Relaxed structures: GaAs0.9375P0.0625/AlP on GaAs(001)

Each layer is strained to the substrate's lattice, and an alloy is one quasirandom cell.

A superlattice of the two layers (Al24As23Ga24P25), relaxed in r2SCAN:
96
Lattice="7.9917 0 0 0 7.9917 0 0 0 32.6699" pbc="T T T"
Ga 0 0.002 0.691
Ga 0 3.994 0.691
Ga 3.996 3.997 0.692
Ga 3.996 7.991 0.692
As 1.996 0.002 2.105
As 5.996 0.002 2.105
As 1.996 3.994 2.105
As 5.996 3.994 2.105
Ga 1.994 1.998 3.518
Ga 5.998 1.998 3.518
Ga 1.996 5.994 3.51
Ga 5.995 5.994 3.51
As 0 1.998 4.942
As 3.996 1.998 4.921
As 0 5.994 4.923
As 3.996 5.994 4.918
Ga 0 4.007 6.348
Ga 3.996 3.997 6.329
Ga 0 7.981 6.348
Ga 3.996 7.991 6.329
As 2.007 4.005 7.751
As 5.984 4.005 7.751
As 2.007 7.982 7.751
As 5.984 7.982 7.751
Ga 2.001 1.998 9.144
Ga 5.99 1.998 9.144
Ga 2.045 5.994 9.182
Ga 5.947 5.994 9.182
As 0 5.994 10.547
As 0 1.998 10.55
As 3.996 1.998 10.554
P 3.996 5.994 10.55
Ga 3.996 4.043 11.92
Ga 3.996 7.944 11.92
Ga 0 3.999 11.957
Ga 0 7.988 11.957
As 2.007 4.005 13.35
As 5.984 4.006 13.35
As 2.007 7.982 13.35
As 5.984 7.982 13.35
Ga 2.009 1.998 14.753
Ga 5.982 1.998 14.753
Ga 1.998 5.994 14.773
Ga 5.994 5.994 14.773
As 0 1.998 16.16
As 3.996 1.998 16.182
As 0 5.994 16.185
As 3.996 5.994 16.187
Al 0 0.005 17.583
Al 3.996 0.001 17.591
Al 0 3.99 17.583
Al 3.996 3.995 17.591
P 1.996 0.002 18.904
P 5.996 0.002 18.904
P 1.996 3.994 18.904
P 5.996 3.994 18.904
Al 1.997 1.998 20.222
Al 5.994 1.998 20.222
Al 1.996 5.994 20.218
Al 5.996 5.994 20.218
P 0 1.998 21.536
P 3.996 1.998 21.534
P 0 5.994 21.534
P 3.996 5.994 21.53
Al 0 0 22.849
Al 3.996 -0.001 22.847
Al 0 3.996 22.849
Al 3.996 3.997 22.847
P 1.998 0 24.162
P 5.993 0 24.162
P 1.998 3.996 24.162
P 5.993 3.996 24.162
Al 1.998 1.998 25.476
Al 5.993 1.998 25.476
Al 1.998 5.994 25.477
Al 5.994 5.994 25.477
P 0 1.998 26.79
P 3.996 1.998 26.791
P 0 5.994 26.791
P 3.996 5.994 26.791
Al 0 0 28.105
Al 3.996 0 28.106
Al 0 3.995 28.105
Al 3.996 3.996 28.106
P 1.998 0 29.42
P 5.994 0 29.42
P 1.998 3.996 29.42
P 5.994 3.996 29.42
Al 1.999 1.998 30.733
Al 5.993 1.998 30.733
Al 1.995 5.994 30.731
Al 5.996 5.994 30.731
P 0 1.998 32.037
P 3.996 1.998 32.039
P 0 5.994 32.04
P 3.996 5.994 32.04
